Relaxed structures: amorphous SiO2/HfO2 with an oxide layer of 75% Rb and 25% Sn

Each slab has the added oxide between SiO2 below and HfO2 above. Learned potentials melted, quenched and relaxed it. DFT then relaxed only its middle, for up to 12 steps.

A slab (Hf24O103Rb6Si24Sn2), relaxed in r2SCAN:
159
Lattice="10.5 0 0 0 10.5 0 0 0 30" pbc="T T F"
O 0.493 5.216 5.432
O 2.573 7.153 5.62
O 10.473 7.84 5.875
O 10.097 2.412 6.035
Si 1.056 6.641 6.057
O 5.292 7.533 6.139
O 3.752 9.564 6.172
O 7.954 8.522 6.285
Si 0.107 3.94 6.424
O 7.368 5.939 6.5
Si 3.743 7.962 6.472
O 5.491 1.182 6.638
Si 6.806 7.455 6.755
Si 9.496 8.738 6.827
O 10.063 10.273 6.762
O 2.925 1.389 6.911
Si 4.159 0.345 7.064
Si 9.605 1.288 7.144
O 1.523 3.655 7.128
O 8.011 1.134 7.172
O 6.892 3.44 7.292
O 9.396 4.462 7.362
Si 7.82 4.749 7.525
Si 6.64 1.864 7.569
O 1.114 6.364 7.649
Si 2.595 2.684 7.801
O 3.295 7.754 8.036
O 3.906 3.559 8.121
O 6.683 7.696 8.367
O 9.544 8.254 8.388
O 10.08 1.79 8.638
O 5.128 5.672 8.589
O 4.412 10.347 8.6
Si 2.109 6.927 8.781
O 7.615 5.301 9.043
O 6.284 1.548 9.135
O 2.072 2.208 9.238
Si 4.027 4.717 9.242
Si 6.416 6.373 9.251
O 0.858 10.271 9.43
O 2.68 5.597 9.46
Si 0.067 8.847 9.577
Si 0.732 1.389 9.671
O 1.296 7.813 9.825
Si 5.429 0.326 9.856
O 6.347 9.521 10.349
O 6.085 6.852 10.716
O 4.38 4.38 10.792
O 9.841 8.955 10.985
O 4.582 0.798 11.143
O 0.241 1.791 11.134
Si 6.459 8.287 11.398
O 7.123 1.328 11.9
O 7.882 7.814 12.039
Rb 2.536 9.432 12.011
Rb 7.713 4.519 12.237
Si 3.98 4.741 12.381
Si 9.442 8.171 12.357
O 0.187 4.101 12.495
Si 0.352 2.474 12.626
O 2.438 5.272 12.57
O 10.418 6.866 12.572
O 5.384 8.511 12.573
Hf 5.27 1.53 12.948
O 4.944 5.93 12.963
O 4.578 3.395 13.08
O 1.725 1.864 13.189
Si 0.876 5.466 13.209
Sn 8.228 0.575 13.336
O 9.587 1.988 13.523
O 9.33 9.374 13.471
Si 4.982 7.374 13.731
O 3.902 0.849 14.202
O 3.486 7.777 14.167
O 6.663 1.017 14.428
Si 2.3 1.152 14.597
O 1.82 10.068 14.643
O 0.708 5.545 14.747
O 6.14 7.438 14.834
Sn 3.059 8.921 15.753
O 1.98 2.014 15.852
Rb 9.74 7.897 16.164
Rb 9.821 3.066 16.341
Si 6.097 7.549 16.533
Rb 4.522 2.468 16.689
O 4.604 8.237 16.751
O 6.42 6.018 16.969
O 1.796 8.565 17.103
O 7.176 8.619 17.098
Rb 1.779 5.614 17.668
O 2.939 3.446 18.661
O 7.985 3.752 18.705
O 0.183 7.671 18.748
O 0.232 0.407 18.812
O 2.77 0.437 18.775
O 5.508 0.49 18.809
O 8.009 0.525 18.814
O 0.207 3.538 18.75
O 5.512 3.758 18.868
Hf 6.667 5.436 18.95
O 5.816 7.412 19.032
Hf 1.45 9.274 19.02
Hf 6.766 9.331 19.038
Hf 1.613 2.098 19.253
Hf 6.878 2.143 19.373
O 8.384 5.908 19.856
O 3.233 5.764 20.068
O 3.101 8.862 20.145
Hf 9.526 3.937 20.246
O 8.348 8.959 20.214
Hf 4.142 0.369 20.342
Hf 4.039 3.887 20.299
Hf 9.42 0.389 20.359
Hf 4.367 7.3 20.45
Hf 9.7 7.325 20.394
O 8.315 2.176 20.726
O 2.992 2.084 20.772
O 5.67 5.531 20.816
O 0.36 9.21 20.845
O 5.578 9.262 20.815
O 0.298 2.087 20.859
O 5.52 2.078 20.861
O 0.207 5.577 20.876
O 4.394 0.371 22.501
O 9.644 0.368 22.497
O 4.394 3.875 22.504
O 9.646 3.869 22.493
O 4.393 7.371 22.504
O 9.643 7.368 22.494
O 1.674 0.367 22.701
O 6.923 0.367 22.688
O 1.675 3.866 22.698
O 6.924 3.867 22.689
O 1.674 7.369 22.699
O 6.92 7.365 22.696
Hf 0.561 2.117 22.983
Hf 5.809 2.117 22.979
Hf 0.561 5.617 22.979
Hf 5.807 5.615 22.987
Hf 0.56 9.117 22.982
Hf 5.809 9.117 22.981
Hf 3.148 0.367 24.089
Hf 8.395 0.365 24.08
Hf 3.146 3.867 24.09
Hf 8.397 3.865 24.078
Hf 3.146 7.367 24.091
Hf 8.398 7.364 24.08
O 2.001 2.117 24.515
O 4.444 2.12 24.456
O 7.25 2.115 24.502
O 9.692 2.12 24.453
O 2.001 5.618 24.51
O 4.444 5.618 24.465
O 7.251 5.613 24.508
O 9.693 5.615 24.451
O 2.002 9.118 24.514
O 4.446 9.12 24.46
O 7.252 9.118 24.503
O 9.693 9.114 24.454

A slab (Hf24O103Rb6Si24Sn2), relaxed in r2SCAN:
159
Lattice="10.5 0 0 0 10.5 0 0 0 29" pbc="T T F"
O 1.396 0.926 5.009
O 4.021 1.155 5.05
O 2.792 8.955 5.055
O 6.609 2.054 5.204
O 0.823 3.657 5.314
Si 2.76 0.124 5.469
O 9.337 1.757 5.456
O 4.261 6.503 5.506
O 4.731 3.863 5.579
Si 0.438 2.083 5.699
Si 5.057 2.26 5.737
O 1.676 6.366 5.903
Si 2.963 7.455 5.886
O 9.622 5.495 6.115
Si 7.914 2.068 6.209
Si 0.707 5.04 6.253
Si 5.08 5.308 6.304
O 6.716 5.609 6.316
O 8.079 3.522 6.913
Si 8.201 5.135 6.886
O 2.84 0.066 7.088
O 0.707 1.94 7.281
O 5.08 1.998 7.349
Rb 9.631 9.607 7.256
O 7.493 1.018 7.4
O 3.342 8.028 7.363
O 5.368 9.921 7.663
O 1.086 4.467 7.765
O 4.499 5.243 7.833
Si 3.788 9.513 7.856
Si 6.01 0.874 8.079
O 8.447 5.785 8.342
Si 0.792 3.009 8.484
O 3.194 9.567 9.343
Si 4.254 5.409 9.428
O 8.757 8.126 9.447
O 1.982 2.414 9.453
O 10.032 3.232 9.482
O 6.164 1.045 9.628
Si 9.028 6.529 9.652
O 2.72 5.834 9.765
O 0.149 6.428 9.818
O 0.378 9.646 9.859
O 8.478 0.164 10.044
O 4.655 3.952 10.005
O 5.245 6.534 10.072
Si 9.285 9.369 10.425
Si 1.932 9.513 10.362
Si 1.549 6.508 10.671
O 8.17 5.827 10.803
Si 7.134 1.055 11.045
Si 2.065 1.929 11.033
Si 9.74 2.946 11.098
O 1.985 8.049 11.057
O 8.294 2.302 11.244
O 2.287 0.307 11.296
Si 4.799 3.298 11.503
O 0.559 2.101 11.613
Sn 6.399 6.028 11.577
O 5.878 2.18 11.732
O 3.256 2.727 11.796
O 9.34 8.739 11.909
O 1.341 5.736 12.047
O 9.749 4.194 12.124
O 7.027 10.462 12.167
O 5.311 4.615 12.413
O 7.008 7.414 12.78
Si 0.07 5.316 13.008
Si 8.57 7.866 13.112
O 9.536 6.559 13.175
Rb 5.106 9.465 13.618
Rb 0.676 9.707 13.868
Rb 7.876 2.802 14.08
O 0.605 4.752 14.38
O 8.57 8.701 14.454
O 1.759 7.367 15.014
O 9.224 0.855 15.314
Rb 1.359 1.792 15.921
O 4.215 7.7 16.029
O 9.403 5.865 16.058
Hf 8.241 9.968 16.069
Hf 0.943 5.77 16.186
Si 2.642 8.039 16.198
O 6.231 9.851 16.163
O 6.876 6.979 16.414
O 2.094 4.276 16.622
O 2.533 9.62 16.625
Si 8.386 6.723 16.937
Rb 5.666 4.077 17.113
O 9.091 8.247 17.167
Hf 5.662 8.337 17.271
O 1.847 7.355 17.481
O 8.03 0.24 18.074
O 3.661 2.36 18.237
O 7.781 2.896 18.295
O 8.156 5.747 18.26
O 0.482 2.676 18.378
O 0.437 5.313 18.364
O 3.819 5.321 18.512
Hf 2.375 3.882 18.611
Hf 2.281 9.25 18.722
O 0.428 10.14 18.679
Hf 9.352 3.869 18.841
O 4.227 8.314 18.784
O 7.054 8.198 18.962
Sn 9.028 9.323 18.997
Hf 7.42 1.57 19.875
Hf 3.873 6.596 19.932
Hf 0.582 1.405 19.989
Hf 0.546 6.46 20.035
Hf 7.584 6.605 20.028
Hf 4.214 1.677 20.069
O 9.459 7.737 20.054
O 2.013 7.822 20.081
O 2.477 0.082 20.24
O 5.825 2.792 20.155
O 5.749 0.261 20.319
O 2.212 2.615 20.322
O 9.321 2.55 20.331
O 5.76 5.886 20.379
O 9.138 0.084 20.531
O 9.254 5.243 20.483
O 2.222 5.286 20.465
O 0.509 1.254 22.12
O 4.019 1.254 22.122
O 7.508 1.255 22.123
O 0.513 6.506 22.12
O 4.017 6.503 22.121
O 7.511 6.505 22.121
O 0.513 3.974 22.309
O 4.015 3.973 22.311
O 7.517 3.975 22.313
O 0.509 9.226 22.323
O 4.012 9.225 22.32
O 7.507 9.224 22.322
Hf 2.265 5.088 22.598
Hf 5.765 5.091 22.598
Hf 9.264 5.089 22.599
Hf 2.261 10.336 22.604
Hf 5.761 10.341 22.609
Hf 9.257 10.338 22.606
Hf 0.511 2.502 23.703
Hf 4.013 2.502 23.705
Hf 7.513 2.503 23.707
Hf 0.51 7.748 23.709
Hf 4.011 7.749 23.709
Hf 7.507 7.749 23.71
O 2.261 1.203 24.076
O 5.761 1.206 24.085
O 9.258 1.203 24.079
O 2.262 3.644 24.122
O 5.764 3.649 24.124
O 9.266 3.647 24.129
O 2.261 6.449 24.076
O 5.762 6.452 24.08
O 9.261 6.451 24.078
O 2.261 8.892 24.132
O 5.758 8.896 24.138
O 9.257 8.893 24.134

A slab (Hf24O103Rb6Si24Sn2), relaxed in r2SCAN:
159
Lattice="10.5 0 0 0 10.5 0 0 0 29" pbc="T T F"
O 1.267 0.123 5.037
O 0.49 7.967 5.141
O 6.557 0.323 5.231
O 2.345 2.781 5.209
O 3.813 0.568 5.349
O 9.202 10.196 5.278
O 9.549 5.747 5.53
O 5.148 8.707 5.638
Si 0.176 9.542 5.609
Si 2.338 1.19 5.666
O 1.743 5.409 5.694
O 7.135 4.186 5.855
O 4.388 4.452 5.922
Si 0.481 6.482 5.927
Si 5.132 10.328 5.894
O 7.004 6.656 5.95
Si 2.765 4.144 6.064
Si 8.097 5.47 6.231
Si 7.849 10.387 6.162
Si 6.256 7.944 6.569
Si 5.749 4.013 6.745
O 7.51 8.94 6.833
O 1.971 1.234 7.25
O 0.181 9.492 7.223
O 5.652 2.505 7.299
Rb 9.68 2.832 7.323
O 7.8 0.941 7.424
O 5.297 0.058 7.52
O 0.517 6.892 7.501
O 2.685 3.723 7.634
O 8.501 5.274 7.806
O 5.387 7.601 7.9
Si 6.307 1.23 8.071
O 5.978 4.854 8.136
Si 0.326 8.301 8.291
Si 2.272 2.344 8.38
Si 7.368 4.682 9.007
O 1.664 8.676 9.08
O 1.039 2.778 9.334
O 7.871 3.227 9.277
O 3.363 1.723 9.397
Si 4.922 8.006 9.364
O 9.67 7.97 9.385
O 4.222 6.555 9.602
O 6.323 1.069 9.691
O 6.377 8.428 9.985
O 3.885 9.081 9.954
O 6.968 5.574 10.364
O 2.339 4.926 10.46
Si 2.256 8.859 10.606
Si 1.453 3.62 10.715
Si 3.378 6.103 10.872
Si 3.171 1.301 10.975
Si 9.831 7.859 11.033
O 2.344 10.441 11.226
Si 6.163 1.111 11.309
O 0.018 3.949 11.276
O 2.666 7.436 11.443
O 0.643 8.72 11.388
Rb 9.854 0.987 11.544
Si 6.941 8.655 11.464
O 2.239 2.506 11.615
O 8.552 8.727 11.573
O 4.611 1.4 11.689
O 9.672 6.372 11.702
Si 6.135 5.812 11.756
O 4.517 5.535 11.855
O 6.499 10.146 11.977
O 7.124 2.19 12.071
O 6.392 7.358 12.296
Si 10.101 4.966 12.508
O 6.583 4.762 12.865
O 8.928 3.958 13.13
Si 7.395 3.414 13.17
O 0.723 5.204 13.582
Rb 2.655 8.069 14.161
O 6.886 2.909 14.601
Rb 2.026 3.127 14.853
O 1.227 10.38 14.922
O 4.681 5.418 15.505
Rb 6.141 0.271 15.559
Rb 9.942 6.601 15.574
Hf 5.936 3.944 16.1
O 7.256 5.785 16.25
O 4.448 8.597 16.271
O 4.444 2.685 16.55
O 9.161 9.098 16.59
Sn 0.453 10 16.615
Hf 5.289 6.83 16.709
O 7.468 3.339 17.424
O 1.421 8.308 17.579
O 10.125 0.915 17.798
O 2.089 0.342 17.917
O 1.917 3.435 17.881
O 4.631 0.329 18
O 5.684 4.979 18.015
Hf 3.357 2.037 18.101
Hf 7.949 5.413 18.134
O 6.763 7.496 18.132
Hf 3.454 9.124 18.081
O 7.457 0.313 18.182
O 4.042 7.155 18.293
Hf 8.361 8.857 18.419
O 9.555 4.148 18.535
O 9.382 6.954 18.548
Hf 8.594 2.11 18.55
Hf 0.714 7.572 19.44
O 4.764 2.361 19.531
Hf 0.816 3.791 19.493
Hf 5.969 0.376 19.584
Hf 0.758 0.472 19.621
O 9.97 9.295 19.572
Hf 5.475 7.309 19.797
O 4.675 9.155 19.778
Sn 5.469 4.167 19.853
O 1.389 5.708 19.865
O 2.121 2.055 20.047
O 10.059 2.101 19.989
O 7.159 5.537 20.041
O 2.015 9.129 20.022
O 7.271 2.088 20.086
O 7.191 9.155 20.129
O 4.425 5.692 20.439
O 0.85 0.384 21.743
O 6.103 0.385 21.736
O 0.856 3.89 21.738
O 6.103 3.896 21.743
O 0.848 7.394 21.741
O 6.1 7.39 21.728
O 3.377 0.388 21.931
O 8.628 0.393 21.944
O 3.38 3.888 21.937
O 8.629 3.892 21.931
O 3.374 7.39 21.93
O 8.627 7.392 21.94
Hf 2.265 2.138 22.223
Hf 7.516 2.142 22.227
Hf 2.264 5.639 22.221
Hf 7.513 5.643 22.221
Hf 2.26 9.139 22.225
Hf 7.515 9.141 22.222
Hf 4.849 0.387 23.319
Hf 10.101 0.39 23.33
Hf 4.849 3.889 23.326
Hf 10.1 3.892 23.32
Hf 4.85 7.389 23.313
Hf 10.098 7.391 23.329
O 0.893 2.141 23.693
O 3.702 2.137 23.75
O 6.142 2.139 23.694
O 0.893 5.643 23.693
O 3.702 5.641 23.747
O 6.143 5.646 23.694
O 0.892 9.142 23.703
O 3.702 9.139 23.746
O 6.142 9.136 23.689
O 8.954 2.148 23.755
O 8.951 5.64 23.75
O 8.95 9.142 23.755

A slab (Hf24O103Rb6Si24Sn2), relaxed in r2SCAN:
159
Lattice="10.5 0 0 0 10.5 0 0 0 30" pbc="T T F"
O 7.506 3.908 5.384
O 5.923 6.235 5.574
O 10.264 2.8 5.662
Si 6.281 4.722 6.145
Si 8.931 3.667 6.17
O 4.933 3.802 6.217
O 3.517 6.931 6.203
O 5.306 8.948 6.216
O 1.143 0.468 6.292
O 2.437 2.69 6.298
Si 5.055 7.336 6.44
O 4.754 1.205 6.51
O 9.44 5.187 6.48
Si 0.943 2.064 6.577
O 1.452 8.335 6.698
Si 3.985 2.627 6.847
O 1.377 5.684 7.023
Si 2.263 7.018 7.206
Si 4.836 10.209 7.174
Si 1.723 9.815 7.277
O 8.547 2.899 7.553
O 6.855 5.044 7.635
O 3.308 9.922 7.602
Si 10.419 5.594 7.701
O 5.298 7.05 8.027
O 0.447 2.175 8.147
O 3.798 2.827 8.451
O 10.167 6.987 8.478
O 5.816 10.239 8.48
Si 6.586 6.3 8.619
Si 9.658 3 8.732
O 7.691 7.498 8.684
O 1.031 9.946 8.698
O 2.628 7.058 8.786
O 10.247 4.505 8.884
O 8.038 0.584 9.425
Si 9.086 7.674 9.532
Si 6.487 0.378 9.777
Si 3.978 2.078 9.898
O 2.949 0.828 9.978
O 5.542 1.669 10.097
O 6.486 5.644 10.089
Si 1.674 10.343 10.107
O 9.427 2.361 10.178
O 9.375 9.099 10.194
Si 2.667 7.413 10.392
Si 9.316 0.652 10.498
O 4.263 7.594 10.749
O 8.861 6.601 10.844
O 2.142 8.953 10.758
O 0.437 0.513 10.911
O 3.579 2.963 11.201
O 6.485 9.985 11.164
Si 7.365 6.204 11.332
O 1.911 6.447 11.376
Rb 0.849 3.99 11.512
O 6.617 7.53 11.902
O 8.628 0.684 12.004
Si 5.016 7.581 12.148
O 7.218 5.086 12.503
Si 7.461 10.178 12.458
Rb 0.262 8.256 12.607
Si 3.769 2.679 12.821
O 4.737 6.135 12.891
O 4.051 1.047 13.09
O 4.619 8.849 13.113
O 5.18 3.477 13.187
Si 5.807 4.966 13.344
O 8.248 9.01 13.313
O 6.466 0.229 13.652
O 2.543 3.162 13.675
Si 4.871 10.325 13.776
Rb 2.487 5.809 14.506
O 6.109 5.234 14.881
Sn 8.301 9.142 15.26
O 4.545 10.286 15.364
Rb 6.085 2.377 15.749
O 9.949 8.247 15.768
O 8.633 0.555 15.946
Rb 2.072 1.126 15.858
O 6.796 8.381 16.206
O 4.002 4.33 16.642
O 4.325 7.382 16.578
Hf 5.409 5.703 16.676
Sn 5.083 9.154 16.988
Rb 10.179 4.085 17.316
O 7.072 4.721 17.36
Si 8.345 0.542 17.539
O 1.654 9.257 17.483
O 6.782 0.172 17.843
Hf 10.449 8.28 17.767
O 9.037 9.671 18.16
O 9.575 6.546 18.302
O 2.025 2.439 18.424
O 4.161 10.235 18.358
O 8.811 1.737 18.496
Hf 3.405 3.858 18.529
O 5.296 2.669 18.562
O 2.049 5.315 18.655
O 5.016 5.414 18.823
O 5.874 8.035 18.968
Hf 6.618 4.138 19.161
Hf 2.447 9.488 19.339
Hf 7.317 9.253 19.408
O 8.646 4.157 19.607
O 0.927 8.015 19.586
O 0.952 0.151 20.078
Hf 8.932 6.2 20.147
Hf 5.14 1.454 20.235
O 3.403 7.896 20.192
Hf 1.852 6.398 20.28
O 8.503 8.118 20.321
Hf 1.808 1.888 20.407
Hf 5.048 6.747 20.367
Hf 8.813 2.363 20.46
O 3.656 2.835 20.459
O 6.797 2.679 20.657
O 6.897 5.663 20.675
O 6.83 0.057 20.773
O 3.508 0.253 20.805
O 0.145 2.8 20.843
O 3.582 5.437 20.897
O 0.126 5.536 20.889
O 1.794 1.365 22.483
O 5.295 1.369 22.483
O 8.795 1.364 22.485
O 1.793 6.613 22.467
O 5.291 6.617 22.467
O 8.797 6.613 22.471
O 1.794 4.083 22.668
O 5.296 4.088 22.67
O 8.798 4.083 22.666
O 1.793 9.338 22.675
O 5.295 9.342 22.678
O 8.793 9.338 22.674
Hf 0.046 5.2 22.949
Hf 3.544 5.199 22.949
Hf 7.048 5.199 22.947
Hf 0.044 10.452 22.966
Hf 3.544 10.452 22.965
Hf 7.045 10.453 22.968
Hf 1.795 2.615 24.066
Hf 5.296 2.617 24.065
Hf 8.797 2.617 24.065
Hf 1.793 7.859 24.056
Hf 5.293 7.86 24.056
Hf 8.794 7.861 24.058
O 0.048 1.318 24.442
O 3.546 1.318 24.441
O 7.045 1.32 24.442
O 0.047 6.564 24.426
O 3.543 6.562 24.424
O 7.042 6.565 24.42
O 0.044 3.762 24.484
O 3.544 3.76 24.482
O 7.048 3.762 24.48
O 0.042 9.005 24.488
O 3.542 9.004 24.486
O 7.045 9.005 24.489

A slab (Hf24O103Rb6Si24Sn2), relaxed in r2SCAN:
159
Lattice="10.5 0 0 0 10.5 0 0 0 29" pbc="T T F"
O 0.204 5.249 5.02
O 2.096 7.242 5.154
O 9.776 2.42 5.275
O 7.091 1.838 5.421
O 10 7.893 5.376
O 7.37 8.236 5.359
O 4.869 7.239 5.489
O 8.949 10.359 5.484
Si 0.604 6.722 5.641
Si 8.625 1.405 5.907
Si 10.411 3.842 5.857
O 4.255 3.054 6.025
Si 3.409 7.758 5.998
Si 8.78 8.806 5.957
O 3.461 9.398 6.023
Si 6.324 7.329 6.211
Si 5.748 2.313 6.308
O 1.421 3.504 6.44
O 7.015 5.874 6.4
O 5.224 0.851 6.829
O 9.135 4.276 6.77
Si 2.862 2.906 6.947
O 2.651 1.291 7.016
Si 3.783 0.12 7.054
O 6.499 3.457 7.18
Si 7.624 4.631 7.224
O 0.657 6.54 7.258
O 8.755 1.414 7.55
O 3.221 7.095 7.476
O 8.639 8.682 7.606
O 6.136 8.044 7.675
Si 1.826 6.92 8.3
O 3.176 3.6 8.405
O 3.758 9.966 8.515
Si 7.291 8.768 8.565
O 7.843 4.937 8.788
O 7.026 10.352 8.813
Si 7.698 1.316 8.903
Rb 0.573 0.542 8.968
O 6.537 2.272 9.242
O 1.8 8.321 9.18
O 2.033 5.732 9.375
Si 2.562 4.237 9.744
Si 3.128 9.132 9.759
O 7.678 8.066 9.926
O 1.303 3.208 9.996
O 8.81 1.261 10.125
O 4.341 8.239 10.343
Si 8.08 4.707 10.357
O 9.697 4.746 10.364
O 3.602 4.18 10.978
O 2.587 10.054 11.022
Si 0.236 3.768 11.09
O 7.709 3.42 11.253
O 7.455 5.903 11.273
Si 7.671 7.493 11.416
Rb 5.197 1.62 11.472
Si 8.53 2.018 11.563
O 10.058 2.571 11.918
O 1.126 4.772 11.934
Si 4.761 7.837 11.869
O 4.634 6.282 12.055
O 9.128 7.736 12.074
O 6.353 8.163 12.165
Si 4.179 4.77 12.43
O 7.83 1.225 12.703
O 0.897 8.931 12.688
Si 2.376 9.623 12.65
O 3.716 8.636 12.855
O 5.28 3.882 13.09
Si 10.283 7.854 13.233
Si 1.387 5.115 13.48
O 2.999 5.052 13.56
O 0.753 6.603 13.622
O 2.432 0.249 13.789
Rb 8.042 4.322 14.169
O 0.594 4.007 14.318
O 9.404 8.084 14.56
Rb 8.539 0.281 15.013
Rb 4.872 7.606 15.638
Rb 4.514 3.598 15.677
Hf 1.944 0.352 15.841
O 0.468 9.628 15.851
Sn 0.58 4.072 16.299
O 2.24 5.473 16.314
O 10.01 5.807 16.339
Sn 10.43 7.715 16.315
O 2.043 2.412 16.403
O 3.155 9.499 16.456
O 9.328 3.055 16.685
O 6.597 3.705 17.861
O 6.508 8.249 17.924
O 9.281 8.15 17.863
O 6.755 0.716 18.05
O 1.311 7.713 17.969
O 1.473 0.533 18.103
O 9.251 0.589 18.071
O 3.918 0.808 18.163
Hf 8.094 2.369 18.153
Hf 2.509 5.891 18.19
O 1.168 4.109 18.267
O 3.837 4.366 18.458
O 3.871 7.367 18.466
Hf 2.851 9.397 18.481
Hf 7.97 9.538 18.53
Hf 2.731 2.429 18.556
Hf 5.593 4.045 19.542
Hf 0.102 0.654 19.61
Hf 5.379 0.759 19.619
O 9.469 2.635 19.613
Hf 10.473 7.723 19.645
Hf 5.542 7.786 19.565
O 9.399 6.011 19.721
Hf 10.432 4.391 19.827
O 4.3 9.478 19.85
O 4.271 2.456 19.946
O 6.25 5.922 20.024
O 9.423 9.444 20.034
O 1.496 2.293 20.126
O 6.825 2.402 20.101
O 1.497 5.968 20.074
O 1.473 9.386 20.076
O 6.776 9.477 20.169
O 0.33 0.683 21.778
O 5.579 0.682 21.779
O 0.329 4.182 21.775
O 5.579 4.183 21.78
O 0.328 7.688 21.777
O 5.579 7.681 21.777
O 2.858 0.687 21.972
O 8.108 0.68 21.977
O 2.857 4.186 21.974
O 8.105 4.179 21.974
O 2.857 7.688 21.969
O 8.107 7.684 21.975
Hf 1.743 2.436 22.26
Hf 6.992 2.429 22.264
Hf 1.743 5.937 22.257
Hf 6.993 5.931 22.262
Hf 1.74 9.437 22.258
Hf 6.992 9.432 22.263
Hf 4.326 0.683 23.364
Hf 9.58 0.681 23.366
Hf 4.329 4.184 23.365
Hf 9.58 4.181 23.361
Hf 4.327 7.685 23.36
Hf 9.579 7.684 23.363
O 0.374 2.435 23.733
O 5.623 2.432 23.737
O 0.375 5.936 23.731
O 5.625 5.936 23.737
O 0.371 9.437 23.733
O 5.617 9.432 23.731
O 3.181 2.436 23.789
O 8.433 2.433 23.791
O 3.183 5.937 23.784
O 8.435 5.931 23.786
O 3.176 9.436 23.788
O 8.428 9.433 23.796

A slab (Hf24O103Rb6Si24Sn2), relaxed in r2SCAN:
159
Lattice="10.5 0 0 0 10.5 0 0 0 29" pbc="T T F"
O 7.592 0.254 5.073
O 5.003 0.852 5.064
O 8.409 8.034 5.078
O 2.281 0.068 5.35
O 10.147 10.115 5.299
O 4.732 4.597 5.513
O 7.334 5.437 5.451
O 6.743 2.852 5.619
Si 8.635 9.6 5.601
Si 6.46 1.243 5.734
O 3.147 2.494 5.817
O 2.041 4.934 5.787
Si 3.574 0.929 5.862
O 9.927 5.965 5.884
Si 8.407 6.592 5.909
Si 6.264 4.363 6.069
Si 3.355 4.049 6.202
Si 0.918 10.482 6.248
Si 0.693 5.272 6.655
O 0.814 1.424 6.97
O 8.428 9.501 7.21
O 3.861 0.274 7.338
O 6.341 0.931 7.326
O 0.218 3.897 7.319
O 7.872 6.981 7.401
O 5.873 8.886 7.517
O 0.94 9.397 7.452
O 6.105 4.55 7.7
O 3.555 4.084 7.827
O 1.153 6.205 7.882
Si 7.405 8.448 7.906
Si 5.293 10.36 7.978
Si 0.314 2.493 8.06
O 9.287 2.164 8.454
Si 4.897 4.13 8.741
Si 0.563 9.435 9.037
O 1.212 2.456 9.432
Si 0.995 6.629 9.388
O 5.389 2.812 9.537
O 0.112 7.965 9.496
O 7.515 8.372 9.518
O 9.807 10.367 9.484
O 5.237 10.442 9.571
Si 9.081 1.28 9.791
O 2.523 6.921 9.813
O 1.919 9.824 9.83
O 4.506 5.126 9.968
O 7.533 1.41 10.154
O 0.186 5.489 10.182
O 5.096 7.586 10.182
Si 3.916 6.536 10.506
Si 6.421 2.447 10.74
Si 6.593 7.874 10.755
O 9.829 1.877 11.109
Si 0.909 2.264 11.054
Si 5.317 10.385 11.183
Si 2.292 10.02 11.402
O 6.954 3.787 11.467
O 7.181 6.547 11.473
O 1.805 1.06 11.652
Si 0.169 5.095 11.749
O 6.379 9.234 11.677
O 3.871 9.992 11.741
O 5.649 1.398 11.755
O 1.041 3.7 11.805
O 3.548 6.58 12.082
O 1.745 8.729 12.23
O 9.149 4.94 12.29
Si 7.506 5.141 12.311
O 0.968 6.225 12.571
Si 2.238 7.256 12.89
Rb 3.635 3.71 13.446
O 6.807 5.187 13.729
Rb 9.157 1.908 13.995
O 1.243 2.074 14.152
O 2.546 7.302 14.407
Rb 5.091 8.304 15.012
Rb 0.372 8.957 15.154
Rb 0.951 5.13 15.375
Rb 6.233 1.475 15.527
O 8.143 3.664 15.815
O 8.714 0.045 15.884
Hf 1.836 1.73 15.92
Sn 7.108 5.378 15.877
O 3.144 3.218 16.01
O 8.462 6.794 15.956
O 3.038 0.145 16.051
O 5.295 5.73 16.68
O 0.139 2.234 17.123
Sn 9.049 3.456 17.695
O 10.215 5.264 17.662
O 10.086 8.62 17.674
O 4.82 8.714 17.701
O 4.923 1.669 17.774
O 2.585 5.259 17.828
O 2.325 8.576 17.817
O 7.52 8.663 17.826
Hf 8.751 10.29 17.764
O 7.854 1.775 17.938
O 7.694 5.101 17.921
Hf 3.561 3.364 18.006
Hf 8.902 6.99 18.031
O 2.412 1.676 18.057
Hf 3.647 7.011 18.12
Hf 3.617 10.398 18.079
O 10.34 0.11 19.14
O 5.081 3.714 19.222
Hf 6.332 1.72 19.322
Hf 1.005 5.24 19.288
Hf 0.939 8.736 19.276
Hf 6.196 8.744 19.328
Hf 0.883 1.789 19.353
O 10.231 3.45 19.43
Hf 6.38 5.198 19.437
O 5.092 6.85 19.456
O 10.371 6.953 19.538
O 5.073 10.446 19.56
O 2.31 3.508 19.748
O 7.557 10.446 19.739
O 2.391 6.954 19.773
O 7.636 6.966 19.764
O 2.325 10.355 19.772
O 7.494 3.452 19.889
O 1.175 1.706 21.439
O 1.173 5.21 21.443
O 1.171 8.701 21.439
O 6.424 1.71 21.45
O 6.42 5.212 21.456
O 6.418 8.705 21.452
O 3.704 1.706 21.64
O 8.951 1.707 21.644
O 3.703 5.206 21.637
O 8.949 5.207 21.644
O 3.7 8.703 21.645
O 8.947 8.703 21.648
Hf 2.589 3.455 21.922
Hf 7.837 3.456 21.937
Hf 2.586 6.954 21.925
Hf 7.833 6.955 21.939
Hf 2.591 10.454 21.922
Hf 7.839 10.455 21.934
Hf 5.174 1.704 23.034
Hf 10.429 1.704 23.027
Hf 5.168 5.205 23.037
Hf 10.424 5.204 23.03
Hf 5.172 8.703 23.037
Hf 10.427 8.701 23.029
O 1.222 3.451 23.396
O 6.468 3.452 23.411
O 1.222 6.957 23.403
O 6.468 6.959 23.417
O 1.222 10.452 23.393
O 6.469 10.457 23.405
O 4.025 3.457 23.454
O 9.281 3.458 23.458
O 4.025 6.951 23.456
O 9.28 6.952 23.461
O 4.027 10.456 23.456
O 9.282 10.455 23.457
